Relaxed structures from a DFT study of Ge on Al's site next to interstitial H in AlN (P63mc)

They can include metastable forms and reference structures, such as a clean host or a free molecule. Learned potentials proposed many of the starting structures, and made any amorphous part.

A periodic cell (Al79GeHN80, charge +2), relaxed in HSE06:
161
Lattice="-12.419 0 0 6.2095 -5.3776 9.9362 -1.5524 13.4439 0" pbc="T T T"
Al -6.212 1.791 0.003
Al -7.763 4.484 0.014
Al -4.657 4.483 0.013
Al -9.314 7.167 0.006
Al -6.211 7.171 0.013
Al -3.106 7.165 0.002
Al -7.761 9.859 0
H -12.46 12.566 1.108
N -7.777 -0.897 1.886
N -4.653 -0.89 1.889
N -1.525 -0.91 1.887
N -9.326 1.782 1.89
N -6.215 1.786 1.897
N -3.097 1.781 1.892
N 0.008 1.787 1.889
N -10.87 4.48 1.893
N -7.764 4.483 1.913
N -4.655 4.482 1.912
N -1.55 4.479 1.893
N -9.313 7.169 1.907
N -6.209 7.171 1.918
N -3.103 7.172 1.905
N -0.004 7.183 1.889
N -10.87 9.872 1.884
N -7.76 9.863 1.904
N -4.659 9.862 1.905
N -1.55 9.892 1.887
N -10.888 -0.902 2.114
Al -7.765 0.898 2.486
Al -4.659 0.901 2.483
Al -1.548 0.924 2.492
Al -9.318 3.589 2.478
Al -6.21 3.579 2.48
Al -3.099 3.582 2.478
Al -0.002 3.594 2.482
Al -10.871 6.271 2.475
Al -7.76 6.275 2.498
Al -4.66 6.271 2.496
Al -1.547 6.269 2.476
Al -3.127 8.948 2.479
Al -9.312 8.96 2.472
Al -6.215 8.959 2.495
Al 0.025 8.954 2.488
Al -10.801 11.615 2.542
Al -4.686 11.646 2.482
Ge -1.606 11.623 2.546
Al -7.76 11.66 2.473
Al -10.869 0.98 2.554
N -9.314 -1.792 4.409
N -6.213 -1.779 4.368
N -3.099 -1.78 4.368
N -0.01 -1.796 4.397
N -7.769 0.896 4.381
N -4.654 0.897 4.378
N -1.545 0.893 4.378
N 1.548 0.903 4.417
N -9.323 3.578 4.374
N -6.21 3.576 4.374
N -3.095 3.578 4.372
N -0.001 3.58 4.379
N -7.757 6.279 4.421
N -4.661 6.278 4.417
N -1.546 6.271 4.369
N 1.545 6.271 4.371
N -9.326 8.971 4.368
N -6.209 8.961 4.416
N -3.094 8.973 4.366
N -0.003 8.97 4.376
Al -7.765 4.458 4.943
Al -4.652 4.456 4.941
Al -9.336 7.179 4.941
Al -3.084 7.174 4.942
Al -7.782 9.876 4.941
Al -4.642 9.874 4.948
Al -7.755 -0.886 4.984
Al -4.661 -0.89 4.966
Al -1.582 -0.873 5.002
Al 1.575 -0.879 5.009
Al -9.308 1.799 4.988
Al -6.21 1.786 4.965
Al -3.105 1.792 4.968
Al -0.007 1.804 4.995
Al -1.55 4.48 4.964
Al 1.549 4.48 4.965
Al -6.208 7.172 4.989
Al 0 7.166 4.962
Al -1.549 9.828 4.999
Al 1.55 9.856 4.986
N -6.238 -3.558 6.834
N -3.076 -3.557 6.836
N -7.771 4.444 6.841
N -4.646 4.442 6.835
N -9.348 7.184 6.838
N -3.07 7.186 6.833
N 0.004 -3.576 6.872
N 3.099 -3.581 6.873
N -7.769 -0.889 6.873
N -4.654 -0.9 6.863
N -1.542 -0.891 6.876
N 1.544 -0.898 6.881
N -6.209 1.782 6.863
N -3.098 1.78 6.864
N -0.002 1.795 6.882
N 3.1 1.785 6.878
N -1.552 4.482 6.865
N 1.551 4.482 6.867
N -0.001 7.178 6.86
N -6.207 7.172 7.008
Al -7.866 6.213 7.347
Al -6.206 3.568 7.435
Al -4.544 6.208 7.354
Al -1.535 6.272 7.449
Al 1.533 6.273 7.445
Al 3.095 8.973 7.442
Al -6.21 9.094 7.358
Al -6.219 -1.771 7.452
Al -3.096 -1.773 7.461
Al 0 -1.79 7.481
Al 3.103 -1.789 7.465
Al -7.763 0.898 7.461
Al -4.654 0.894 7.452
Al -1.548 0.901 7.472
Al 1.546 0.898 7.47
Al -3.09 3.564 7.451
Al -0.002 3.587 7.46
Al 3.089 3.568 7.454
Al -3.098 8.969 7.45
Al 0.001 8.964 7.46
Al -6.201 7.173 9.061
N -4.657 -4.452 9.275
N -1.558 -4.483 9.342
N 4.662 -4.483 9.343
N -6.209 -1.795 9.346
N -6.21 3.592 9.339
N -7.782 6.263 9.273
N -4.63 6.259 9.272
N -1.554 6.276 9.348
N 1.551 -4.48 9.351
N -3.103 -1.794 9.354
N -0.002 -1.792 9.368
N 3.103 -1.792 9.357
N -4.656 0.898 9.35
N -1.552 0.897 9.364
N 1.55 0.897 9.364
N 4.657 0.899 9.356
N -3.105 3.584 9.352
N 0 3.586 9.358
N 3.106 3.588 9.358
N 1.555 6.277 9.35
Al -6.208 -3.583 9.924
Al -3.105 -3.587 9.928
Al 3.103 -3.583 9.931
Al -4.659 -0.895 9.933
Al 4.658 -0.896 9.934
Al -6.208 1.792 9.927
Al -4.657 4.482 9.918
Al 1.547 4.481 9.935
Al 4.663 4.484 9.886
Al -3.107 7.174 9.922
Al -0.003 7.175 9.929
Al 3.109 7.174 9.887

A periodic cell (Al79GeHN80), relaxed in HSE06:
161
Lattice="-12.419 0 0 6.2095 -5.3776 9.9362 -1.5524 13.4439 0" pbc="T T T"
Al -12.437 1.693 0.033
Al -6.205 1.796 0.001
Al -10.875 4.461 0
Al -4.66 4.486 -0.001
Al -1.544 4.459 0.002
Al -12.417 7.153 0
Al -10.886 9.864 0.003
Al -4.646 9.876 -0.001
Ge -12.56 12.629 0.046
Al -9.323 12.561 0.002
Al -3.029 12.612 0.03
H 0.007 -0.005 0.621
N -10.831 -0.917 1.941
N -7.758 -0.896 1.896
N -4.661 -0.895 1.895
N -1.577 -0.913 1.945
N -9.317 1.787 1.892
N -6.21 1.791 1.899
N -3.103 1.792 1.897
N 0.002 1.824 1.948
N -10.865 4.484 1.899
N -7.763 4.478 1.895
N -4.657 4.481 1.897
N -1.555 4.485 1.903
N -9.314 7.169 1.892
N -6.21 7.169 1.895
N -3.104 7.17 1.895
N -0.001 7.169 1.897
N -10.866 9.855 1.897
N -7.763 9.86 1.895
N -4.658 9.855 1.898
N -1.55 9.862 1.89
Al -10.871 0.917 2.513
Al -7.761 0.896 2.487
Al -4.654 0.895 2.484
Al -1.551 0.897 2.501
Al -9.318 3.585 2.48
Al -6.207 3.584 2.48
Al -3.104 3.584 2.485
Al -0.001 3.604 2.499
Al -10.867 6.274 2.48
Al -7.763 6.272 2.475
Al -4.655 6.273 2.478
Al -1.555 6.275 2.486
Al -9.312 8.958 2.476
Al -6.21 8.962 2.476
Al -3.105 8.961 2.479
Al -0.001 8.959 2.484
Al -10.831 11.632 2.502
Al -4.673 11.646 2.491
Al -1.572 11.644 2.511
Al -7.758 11.654 2.479
N -9.31 -1.791 4.388
N -6.211 -1.79 4.375
N -3.113 -1.791 4.388
N 0.003 -1.793 4.395
N -7.763 0.894 4.384
N -4.657 0.895 4.384
N -1.555 0.901 4.398
N 1.554 0.894 4.397
N -9.32 3.579 4.377
N -6.206 3.582 4.377
N -3.106 3.587 4.387
N 0 3.597 4.398
N -7.764 6.269 4.372
N -4.655 6.274 4.376
N -1.554 6.277 4.386
N 1.55 6.275 4.376
N -9.317 8.964 4.371
N -6.209 8.964 4.373
N -3.1 8.962 4.376
N -0.003 8.961 4.377
Al -7.763 4.471 4.949
Al -6.21 7.169 4.944
Al -7.757 -0.898 4.977
Al -4.662 -0.898 4.974
Al -1.558 -0.894 4.969
Al 1.556 -0.899 4.981
Al -9.311 1.791 4.976
Al -6.208 1.79 4.967
Al -3.109 1.795 4.975
Al -0.002 1.801 4.973
Al -4.659 4.484 4.968
Al -1.555 4.486 4.975
Al 1.554 4.487 4.974
Al -9.317 7.17 4.954
Al -3.107 7.171 4.969
Al 0.001 7.169 4.971
Al -7.764 9.862 4.953
Al -4.652 9.862 4.953
Al -1.551 9.855 4.973
Al 1.548 9.857 4.961
N -6.209 -3.588 6.844
N -3.089 -3.577 6.841
N 3.092 -3.578 6.845
N -7.763 4.461 6.839
N -9.312 7.17 6.845
N -6.213 7.171 6.838
N 0 -3.585 6.866
N -7.757 -0.904 6.872
N -4.662 -0.902 6.871
N -1.551 -0.891 6.867
N 1.552 -0.895 6.872
N -6.209 1.786 6.864
N -3.11 1.796 6.873
N 0.001 1.799 6.871
N 3.107 1.787 6.87
N -4.663 4.49 6.872
N -1.556 4.485 6.872
N 1.557 4.488 6.872
N -3.113 7.169 6.873
N 0.003 7.169 6.871
Al -3.103 -1.79 7.445
Al -6.212 3.578 7.446
Al 3.105 3.58 7.448
Al -7.762 6.256 7.388
Al -6.196 8.97 7.389
Al -3.103 8.966 7.449
Al 3.092 8.97 7.424
Al -6.209 -1.81 7.47
Al -0.001 -1.791 7.453
Al 3.104 -1.795 7.454
Al -7.76 0.888 7.456
Al -4.659 0.89 7.455
Al -1.553 0.902 7.451
Al 1.55 0.898 7.455
Al -3.11 3.591 7.454
Al 0.002 3.593 7.454
Al -4.676 6.285 7.45
Al -1.554 6.278 7.455
Al 1.565 6.283 7.468
Al 0.001 8.965 7.452
N -4.581 -4.453 9.273
N -1.541 -4.477 9.347
N 1.542 -4.478 9.348
N 4.592 -4.444 9.286
N -3.098 -1.786 9.345
N -1.553 0.907 9.35
N -6.205 3.565 9.346
N 3.103 3.574 9.346
N -7.747 6.191 9.273
N -6.206 -1.84 9.367
N -0.002 -1.788 9.351
N 3.096 -1.783 9.35
N -4.658 0.884 9.352
N 1.548 0.9 9.351
N 4.66 0.882 9.352
N -3.117 3.601 9.352
N 0.003 3.598 9.352
N -4.721 6.312 9.372
N -1.561 6.281 9.352
N 1.59 6.294 9.365
Al -3.07 -3.566 9.93
Al 3.088 -3.575 9.928
Al -1.551 -0.887 9.933
Al -3.112 1.796 9.931
Al 0.001 1.803 9.933
Al 3.106 1.781 9.934
Al 4.66 4.438 9.929
Al -1.554 4.488 9.934
Al 0.015 7.173 9.933

A periodic cell (Al79GeHN80, charge -2), relaxed in HSE06:
161
Lattice="-12.419 0 0 6.2095 -5.3776 9.9362 -1.5524 13.4439 0" pbc="T T T"
Al -12.417 1.763 0.01
Al -1.552 4.473 0
Al -12.416 7.142 0.022
Al -10.881 9.866 0.029
Al -4.628 9.872 0.005
Al -6.188 12.543 0
Al -9.285 12.554 0.028
Al -3.075 12.53 0.078
Al -1.525 9.804 0.161
Al -12.363 12.547 0.161
N -1.504 11.619 0.283
N -7.727 -0.89 1.928
N -4.662 -0.896 1.904
N -9.297 1.805 1.892
N -6.205 1.791 1.887
N -3.112 1.808 1.895
N 0.004 1.788 1.915
N -10.868 4.462 1.871
N -7.759 4.483 1.872
N -4.661 4.476 1.872
N -1.553 4.479 1.899
N -3.118 7.146 1.894
N 0.003 7.133 1.911
N -9.322 7.17 1.877
N -6.21 7.174 1.875
N -10.872 9.859 1.923
N -7.756 9.866 1.88
N -4.645 9.859 1.905
N -1.645 -0.84 2.004
N -10.745 -0.827 2.055
N -1.552 9.711 2.057
Al -1.541 11.641 2.278
Al -10.843 0.931 2.539
Al -7.755 0.902 2.495
Al -4.654 0.897 2.486
Al -1.567 0.915 2.52
Al -9.313 3.586 2.46
Al -6.207 3.582 2.46
Al -3.11 3.59 2.476
Al -0.001 3.583 2.485
Al -10.87 6.248 2.461
Al -7.766 6.279 2.45
Al -4.665 6.261 2.465
Al -1.56 6.271 2.499
Al -3.127 8.919 2.545
Al 0.025 8.915 2.545
Al -9.309 8.972 2.461
Al -6.208 8.972 2.461
Al -10.82 11.65 2.545
Al -7.749 11.652 2.497
Al -4.674 11.653 2.524
N 0.001 -1.8 4.337
N -9.331 3.582 4.341
N -6.206 3.589 4.341
N 1.524 6.244 4.328
N -7.781 6.283 4.326
N -4.668 6.261 4.345
N -9.303 8.994 4.328
N -6.219 8.981 4.343
N -9.287 -1.802 4.432
N -6.204 -1.785 4.396
N -3.124 -1.802 4.418
N -7.758 0.91 4.396
N -4.663 0.905 4.39
N -1.554 0.918 4.414
N 1.554 0.927 4.427
N -3.105 3.585 4.37
N -0.007 3.591 4.384
N -1.571 6.275 4.397
N -3.138 8.937 4.433
N 0.027 8.94 4.433
Al -1.536 -0.908 4.926
Al 1.541 -0.905 4.926
Al -7.775 4.487 4.903
Al -9.357 7.191 4.899
Al -6.224 7.18 4.904
Al -1.555 9.86 4.93
Al -7.753 -0.885 4.989
Al -4.661 -0.888 4.986
Al -9.308 1.812 4.988
Al -6.211 1.822 4.991
Al -3.11 1.801 4.979
Al -0.003 1.807 4.988
Al -4.662 4.481 4.956
Al -1.56 4.483 4.974
Al 1.555 4.485 4.961
Al -3.139 7.147 5.01
Al 0.005 7.15 4.997
Al -4.679 9.849 4.992
Al 1.573 9.843 5.004
Al -7.766 9.856 4.964
N -7.797 4.399 6.738
N -6.162 7.244 6.74
N 2.851 7.314 6.673
N -1.553 -0.896 6.849
N -4.622 4.457 6.829
N -6.223 -3.58 6.865
N -3.121 -3.58 6.886
N -0.016 -3.593 6.854
N 3.086 -3.543 6.894
N -7.756 -0.873 6.883
N -4.667 -0.885 6.881
N 1.542 -0.886 6.851
N -6.206 1.834 6.888
N -3.107 1.789 6.875
N -0.004 1.805 6.881
N 3.102 1.8 6.882
N -1.554 4.473 6.873
N 1.547 4.488 6.862
N -3.156 7.138 6.901
N -0.059 7.154 6.887
Al -3.105 -1.789 7.439
Al -0.003 -1.801 7.424
Al 3.096 -1.769 7.445
Al -1.554 0.892 7.438
Al 1.551 0.899 7.438
Al 1.547 6.303 7.436
Al -3.121 8.941 7.445
Al 3.079 8.946 7.442
Al -0.008 8.958 7.436
Al -6.218 -1.796 7.457
Al -7.751 0.925 7.461
Al -4.672 0.914 7.457
Al -3.108 3.584 7.451
Al 0.005 3.599 7.456
Al 3.107 3.606 7.452
Al -6.224 3.694 7.501
Al -4.766 6.23 7.507
Al -1.593 6.269 7.466
Al -6.23 8.953 7.455
Ge -7.698 6.237 7.592
H -6.319 5.441 8.209
N 1.556 -4.485 9.347
N -3.101 -1.8 9.339
N 0.003 -1.794 9.332
N 3.107 -1.792 9.348
N -1.552 0.897 9.339
N 1.555 0.898 9.34
N -4.654 -4.511 9.364
N -1.543 -4.481 9.352
N 4.664 -4.504 9.356
N -6.212 -1.813 9.354
N -4.655 0.88 9.352
N 4.657 0.885 9.359
N -6.206 3.535 9.417
N -3.108 3.589 9.353
N 0.015 3.595 9.353
N 3.133 3.592 9.36
N -4.614 6.294 9.425
N -1.538 6.274 9.362
N 1.578 6.279 9.351
Al -3.101 -3.597 9.93
Al 0.007 -3.588 9.924
Al 3.114 -3.595 9.927
Al -4.657 -0.914 9.919
Al -1.55 -0.9 9.915
Al 1.554 -0.898 9.917
Al -3.11 1.793 9.921
Al 0.004 1.797 9.917
Al 3.109 1.794 9.935
Al -1.548 4.487 9.929

A periodic cell (Al79GeHN80, charge +2), relaxed in DD-r2SCAN (23.6% exact exchange):
161
Lattice="-12.3744 0 0 6.1872 -5.3583 9.9012 -1.5468 13.3956 0" pbc="T T T"
Al -6.189 1.785 0.003
Al -7.735 4.469 0.014
Al -4.64 4.467 0.013
Al -9.28 7.142 0.006
Al -6.188 7.146 0.013
Al -3.094 7.14 0.002
Al -7.733 9.824 0.001
H -12.418 12.521 1.105
N -7.749 -0.894 1.88
N -4.635 -0.887 1.883
N -1.517 -0.907 1.882
N -9.293 1.776 1.884
N -6.192 1.78 1.89
N -3.086 1.775 1.886
N 0.008 1.781 1.883
N -10.831 4.465 1.887
N -7.735 4.468 1.906
N -4.638 4.466 1.905
N -1.544 4.464 1.886
N -9.279 7.144 1.901
N -6.186 7.146 1.911
N -3.092 7.147 1.899
N -0.004 7.159 1.883
N -10.831 9.837 1.878
N -7.731 9.828 1.898
N -4.641 9.827 1.898
N -1.545 9.86 1.882
N -10.851 -0.9 2.106
Al -7.737 0.895 2.478
Al -4.642 0.898 2.475
Al -1.542 0.921 2.483
Al -10.83 0.976 2.543
Al -9.284 3.577 2.47
Al -6.187 3.567 2.471
Al -3.088 3.57 2.469
Al -0.002 3.582 2.473
Al -10.831 6.249 2.467
Al -4.643 6.249 2.488
Al -1.542 6.247 2.468
Al -7.732 6.253 2.49
Al -9.278 8.929 2.464
Al -6.193 8.927 2.486
Al -3.115 8.917 2.471
Al 0.025 8.923 2.479
Al -10.763 11.574 2.532
Al -7.731 11.619 2.465
Al -4.668 11.604 2.474
Ge -1.6 11.582 2.537
N -9.28 -1.785 4.392
N -6.19 -1.772 4.353
N -3.087 -1.773 4.353
N -0.01 -1.789 4.379
N -7.741 0.894 4.366
N -4.637 0.894 4.363
N -1.539 0.89 4.363
N 1.543 0.9 4.4
N -9.289 3.566 4.359
N -6.188 3.563 4.359
N -3.084 3.566 4.357
N 0 3.568 4.364
N -1.54 6.249 4.355
N 1.54 6.249 4.356
N -7.729 6.257 4.406
N -4.644 6.256 4.401
N -9.292 8.94 4.353
N -6.186 8.93 4.4
N -3.083 8.941 4.351
N -0.002 8.939 4.361
Al -4.644 -0.886 4.949
Al -6.187 1.78 4.948
Al -7.737 4.443 4.926
Al -4.635 4.441 4.924
Al -1.544 4.464 4.947
Al 1.543 4.464 4.948
Al -3.073 7.148 4.926
Al 0.001 7.14 4.945
Al -9.302 7.154 4.925
Al -7.753 9.841 4.925
Al -4.625 9.839 4.931
Al -7.727 -0.882 4.966
Al -1.575 -0.87 4.984
Al 1.569 -0.875 4.991
Al -9.275 1.792 4.971
Al -3.094 1.786 4.951
Al -0.007 1.798 4.977
Al -6.186 7.146 4.971
Al -1.543 9.794 4.981
Al 1.545 9.821 4.969
N 0.004 -3.562 6.848
N 3.088 -3.567 6.849
N -6.214 -3.545 6.81
N -3.065 -3.544 6.813
N -7.741 -0.886 6.848
N -4.637 -0.896 6.839
N -6.187 1.776 6.839
N -3.086 1.775 6.84
N -7.742 4.429 6.817
N -4.629 4.428 6.812
N -1.546 4.467 6.841
N 1.546 4.467 6.843
N -9.313 7.159 6.815
N -3.059 7.16 6.81
N 0 7.153 6.836
N -1.536 -0.887 6.851
N 1.539 -0.894 6.856
N -0.002 1.789 6.857
N 3.089 1.78 6.854
N -6.184 7.147 6.985
Al -7.837 6.192 7.322
Al -4.528 6.187 7.33
Al -6.188 9.061 7.333
Al -6.196 -1.764 7.426
Al -3.085 -1.766 7.435
Al 3.092 -1.782 7.439
Al -7.735 0.896 7.434
Al -4.637 0.892 7.426
Al -1.542 0.898 7.445
Al 1.541 0.895 7.443
Al -6.184 3.556 7.409
Al -3.079 3.551 7.425
Al -0.001 3.574 7.434
Al 3.079 3.556 7.428
Al -1.529 6.251 7.423
Al 1.528 6.251 7.419
Al -3.086 8.938 7.424
Al 0.002 8.933 7.434
Al 3.085 8.942 7.416
Al 0.001 -1.783 7.454
Al -6.178 7.147 9.03
N -4.64 -4.436 9.243
N -7.753 6.242 9.241
N -4.613 6.237 9.24
N -1.552 -4.466 9.309
N 1.546 -4.463 9.318
N 4.646 -4.467 9.31
N -6.187 -1.788 9.314
N -3.092 -1.787 9.321
N -0.002 -1.785 9.334
N 3.092 -1.785 9.324
N -4.639 0.895 9.317
N -1.546 0.894 9.331
N 1.545 0.895 9.331
N 4.641 0.896 9.323
N -6.187 3.58 9.306
N -3.094 3.572 9.319
N 0.001 3.574 9.325
N 3.096 3.576 9.326
N -1.548 6.254 9.315
N 1.551 6.255 9.318
Al -6.185 -3.57 9.89
Al -3.093 -3.574 9.894
Al 3.092 -3.57 9.896
Al -4.641 -0.891 9.898
Al 4.641 -0.892 9.9
Al -6.185 1.786 9.892
Al -4.64 4.467 9.884
Al 1.542 4.466 9.9
Al 4.646 4.469 9.853
Al -3.096 7.148 9.888
Al -0.003 7.15 9.894
Al 3.099 7.149 9.854

A periodic cell (Al79GeHN80), relaxed in DD-r2SCAN (23.6% exact exchange):
161
Lattice="-12.3744 0 0 6.1872 -5.3583 9.9012 -1.5468 13.3956 0" pbc="T T T"
Al -12.392 1.684 0.034
Al -6.183 1.789 0.003
Al -10.836 4.445 0.002
Al -1.539 4.442 0.004
Al -4.643 4.47 0.001
Al -12.373 7.127 0.002
Al -3.093 7.133 -0.001
Al -10.847 9.829 0.004
Al -7.736 9.83 0
Al -4.629 9.84 0.001
Al -9.291 12.516 0.004
Ge -12.516 12.584 0.047
Al -3.017 12.568 0.032
H 0.007 -0.005 0.607
N -10.794 -0.913 1.933
N -7.731 -0.892 1.89
N -4.644 -0.892 1.89
N -1.57 -0.909 1.939
N -9.283 1.781 1.887
N -6.188 1.785 1.894
N -3.092 1.786 1.892
N 0.002 1.815 1.943
N -10.826 4.468 1.894
N -7.735 4.462 1.89
N -4.64 4.465 1.892
N -1.549 4.469 1.898
N -9.282 7.144 1.887
N -6.188 7.143 1.89
N -3.093 7.144 1.89
N -0.002 7.143 1.892
N -10.828 9.82 1.892
N -7.735 9.825 1.89
N -4.641 9.82 1.893
N -1.544 9.827 1.885
Al -10.831 0.914 2.507
Al -7.733 0.893 2.48
Al -4.638 0.892 2.477
Al -1.547 0.894 2.496
Al -9.285 3.572 2.473
Al -6.185 3.571 2.473
Al -3.093 3.571 2.479
Al -0.001 3.589 2.491
Al -7.736 6.249 2.468
Al -10.828 6.251 2.473
Al -4.639 6.25 2.471
Al -1.549 6.252 2.479
Al -9.279 8.926 2.469
Al -6.187 8.93 2.468
Al -3.094 8.929 2.472
Al -0.001 8.927 2.476
Al -10.794 11.591 2.493
Al -7.73 11.612 2.471
Al -4.655 11.605 2.483
Al -1.566 11.601 2.505
N -9.277 -1.785 4.373
N -6.189 -1.783 4.361
N -3.102 -1.785 4.374
N 0.003 -1.787 4.381
N -7.735 0.891 4.37
N -4.64 0.891 4.37
N -1.55 0.898 4.385
N 1.548 0.89 4.383
N -9.287 3.566 4.363
N -6.184 3.569 4.363
N -3.096 3.574 4.373
N 0 3.584 4.384
N -7.737 6.246 4.358
N -4.639 6.251 4.362
N -1.549 6.254 4.372
N 1.545 6.252 4.362
N -9.284 8.931 4.357
N -6.187 8.932 4.359
N -3.089 8.929 4.362
N -0.003 8.928 4.363
Al -7.736 4.455 4.934
Al -9.284 7.145 4.938
Al -6.188 7.143 4.928
Al -7.736 9.826 4.937
Al -4.636 9.826 4.937
Al 1.542 9.822 4.945
Al -7.729 -0.895 4.961
Al -4.646 -0.895 4.957
Al -1.552 -0.891 4.954
Al 1.55 -0.895 4.966
Al -9.278 1.785 4.96
Al -6.186 1.784 4.951
Al -3.098 1.788 4.959
Al -0.003 1.794 4.957
Al -4.642 4.467 4.952
Al -1.55 4.469 4.959
Al 1.548 4.471 4.958
Al -3.096 7.145 4.953
Al 0.001 7.143 4.955
Al -1.546 9.819 4.957
N -6.186 -3.576 6.822
N -3.078 -3.565 6.819
N 0 -3.572 6.843
N 3.08 -3.566 6.821
N -7.73 -0.901 6.849
N -4.646 -0.899 6.849
N -1.546 -0.888 6.845
N 1.546 -0.892 6.849
N -6.187 1.78 6.842
N 0.001 1.792 6.848
N 3.095 1.78 6.847
N -7.735 4.445 6.816
N -4.647 4.474 6.849
N -1.551 4.469 6.849
N 1.551 4.471 6.849
N -9.278 7.144 6.822
N -6.191 7.145 6.815
N 0.003 7.143 6.849
N -3.099 1.79 6.851
N -3.102 7.144 6.85
Al -6.187 -1.804 7.445
Al -3.092 -1.784 7.421
Al -0.001 -1.785 7.429
Al 3.092 -1.788 7.43
Al -7.732 0.885 7.431
Al -4.643 0.887 7.431
Al -1.547 0.899 7.427
Al 1.545 0.894 7.43
Al -6.19 3.565 7.421
Al -3.099 3.578 7.43
Al 0.002 3.58 7.43
Al 3.093 3.568 7.423
Al -7.734 6.233 7.364
Al -4.66 6.263 7.426
Al -1.548 6.255 7.43
Al 1.56 6.26 7.443
Al -6.174 8.938 7.365
Al -3.092 8.934 7.424
Al 0 8.932 7.428
Al 3.08 8.938 7.4
N -4.563 -4.439 9.242
N -7.717 6.169 9.242
N -1.536 -4.461 9.315
N 1.536 -4.462 9.317
N 4.574 -4.427 9.254
N -6.184 -1.834 9.335
N -3.087 -1.78 9.314
N -0.003 -1.782 9.32
N 3.084 -1.777 9.319
N -4.641 0.88 9.32
N -1.548 0.904 9.318
N 1.542 0.896 9.32
N 4.643 0.878 9.321
N -6.183 3.552 9.315
N -3.106 3.588 9.321
N 0.003 3.586 9.321
N 3.092 3.561 9.315
N -4.707 6.29 9.341
N -1.556 6.258 9.321
N 1.584 6.272 9.333
Al -3.059 -3.554 9.897
Al 3.077 -3.562 9.894
Al -1.546 -0.884 9.9
Al -3.101 1.789 9.898
Al 0 1.796 9.9
Al 4.643 4.423 9.895
Al 0.015 7.148 9.9

A periodic cell (Al79GeHN80, charge -2), relaxed in DD-r2SCAN (23.6% exact exchange):
161
Lattice="-12.3744 0 0 6.1872 -5.3583 9.9012 -1.5468 13.3956 0" pbc="T T T"
Al -12.373 1.756 0.012
Al -1.547 4.456 0.001
Al -12.372 7.118 0.022
Al -3.09 7.146 0
Al -10.842 9.83 0.032
Al -4.612 9.836 0.006
Al -9.253 12.508 0.028
Al -6.165 12.498 0.001
Al -3.059 12.481 0.077
Al -1.521 9.769 0.166
Al -12.319 12.501 0.166
N -1.495 11.575 0.292
N -7.7 -0.887 1.922
N -4.646 -0.893 1.898
N -9.264 1.798 1.886
N -6.183 1.784 1.881
N -3.101 1.801 1.89
N 0.004 1.782 1.909
N -10.829 4.446 1.866
N -7.732 4.466 1.866
N -4.645 4.46 1.867
N -1.548 4.462 1.893
N -9.29 7.144 1.87
N -6.189 7.148 1.869
N -3.108 7.12 1.888
N 0.002 7.108 1.905
N -10.833 9.824 1.918
N -7.729 9.83 1.874
N -4.629 9.823 1.9
N -1.64 -0.838 1.998
N -10.704 -0.823 2.053
N -1.547 9.673 2.054
Al -1.535 11.599 2.27
Al -7.739 6.256 2.44
Al -10.804 0.928 2.533
Al -7.728 0.898 2.487
Al -4.638 0.894 2.478
Al -1.562 0.911 2.511
Al -9.28 3.573 2.452
Al -6.185 3.568 2.452
Al -3.099 3.576 2.468
Al -0.002 3.57 2.477
Al -10.832 6.225 2.453
Al -4.649 6.238 2.457
Al -1.556 6.248 2.491
Al -9.277 8.94 2.454
Al -6.186 8.939 2.454
Al -3.117 8.887 2.538
Al 0.024 8.883 2.539
Al -10.781 11.609 2.539
Al -7.721 11.61 2.489
Al -4.657 11.611 2.515
N 0.001 -1.794 4.325
N -9.298 3.569 4.327
N -6.185 3.576 4.326
N -4.653 6.238 4.331
N 1.517 6.222 4.313
N -7.754 6.26 4.309
N -6.197 8.948 4.329
N -9.27 8.962 4.314
N -9.254 -1.795 4.418
N -6.183 -1.779 4.381
N -3.114 -1.796 4.403
N -7.731 0.907 4.382
N -4.646 0.901 4.376
N -1.549 0.915 4.4
N 1.548 0.925 4.413
N -3.095 3.572 4.355
N -0.007 3.578 4.369
N -1.567 6.252 4.382
N -3.128 8.904 4.419
N 0.026 8.907 4.419
Al -1.532 -0.905 4.91
Al 1.535 -0.901 4.91
Al -7.748 4.472 4.885
Al -4.647 4.464 4.94
Al 1.549 4.469 4.945
Al -9.324 7.165 4.881
Al -6.203 7.154 4.886
Al -7.739 9.82 4.947
Al -1.551 9.824 4.914
Al -7.726 -0.882 4.973
Al -4.645 -0.886 4.969
Al -9.275 1.806 4.971
Al -6.19 1.815 4.974
Al -3.1 1.794 4.962
Al -0.004 1.8 4.972
Al -1.555 4.467 4.957
Al -3.129 7.121 4.994
Al 0.003 7.124 4.98
Al -4.663 9.814 4.976
Al 1.566 9.809 4.987
N 2.842 7.286 6.647
N -7.771 4.39 6.713
N -6.147 7.215 6.715
N -6.202 -3.568 6.842
N -0.017 -3.581 6.831
N -1.548 -0.893 6.827
N 1.536 -0.883 6.829
N -4.606 4.441 6.806
N -1.549 4.457 6.849
N 1.541 4.472 6.839
N -3.112 -3.569 6.863
N 3.075 -3.532 6.87
N -7.728 -0.87 6.86
N -4.651 -0.882 6.857
N -6.185 1.828 6.864
N -3.097 1.783 6.851
N -0.005 1.798 6.858
N 3.091 1.796 6.858
N -3.146 7.112 6.878
N -0.058 7.128 6.863
Al -6.196 -1.791 7.432
Al -3.095 -1.783 7.414
Al -0.003 -1.794 7.399
Al 3.085 -1.764 7.42
Al -7.724 0.922 7.436
Al -4.657 0.911 7.432
Al -1.549 0.888 7.413
Al 1.545 0.896 7.413
Al -3.098 3.571 7.426
Al 0.004 3.586 7.431
Al 3.096 3.595 7.427
Al -1.587 6.246 7.441
Al 1.543 6.28 7.411
Al -6.21 8.919 7.43
Al -3.111 8.909 7.42
Al -0.009 8.925 7.412
Al 3.067 8.912 7.416
Al -6.203 3.683 7.476
Al -4.752 6.207 7.482
Ge -7.667 6.211 7.558
H -6.298 5.422 8.17
N -4.637 -4.497 9.333
N -1.538 -4.466 9.32
N 1.55 -4.469 9.315
N 4.648 -4.49 9.324
N -6.19 -1.807 9.323
N -3.091 -1.794 9.307
N 0.002 -1.788 9.3
N 3.095 -1.787 9.316
N -4.639 0.877 9.32
N -1.547 0.893 9.307
N 1.549 0.894 9.308
N 4.64 0.882 9.327
N -3.098 3.576 9.322
N 0.014 3.581 9.321
N 3.122 3.58 9.329
N -1.533 6.252 9.33
N 1.573 6.256 9.319
N -6.185 3.524 9.386
N -4.6 6.271 9.394
Al -3.091 -3.585 9.896
Al 0.006 -3.575 9.89
Al 3.103 -3.584 9.893
Al -4.641 -0.911 9.886
Al -1.545 -0.898 9.88
Al 1.548 -0.895 9.883
Al -3.099 1.787 9.887
Al 0.004 1.791 9.883
Al -1.543 4.47 9.895
